Relaxed structures: PtAl2 with Fe on 2 of 7 Pt sites

The cell and atoms relaxed within their starting symmetry. The learned potential PET-MAD chose the sites of any additives.

The crystal (Al14Fe2Pt5), relaxed in r2SCAN:
{"group": "P-1", "cell": {"a": 7.134, "b": 7.151, "c": 7.154, "alpha": 99.64, "beta": 99.74, "gamma": 99.52}, "sites": [["Al", "2i", 0.0335, 0.8999, 0.8357], ["Al", "2i", 0.1067, 0.6784, 0.4644], ["Al", "2i", 0.1813, 0.4481, 0.106], ["Al", "2i", 0.253, 0.2428, 0.7636], ["Al", "2i", 0.3188, 0.04, 0.3761], ["Al", "2i", 0.4011, 0.8357, 0.0337], ["Al", "2i", 0.4772, 0.6193, 0.692], ["Fe", "2i", 0.2846, 0.1412, 0.0694], ["Pt", "1b", 0, 0, 0.5], ["Pt", "2i", 0.1449, 0.5706, 0.7865], ["Pt", "2i", 0.4284, 0.7143, 0.3588]]}
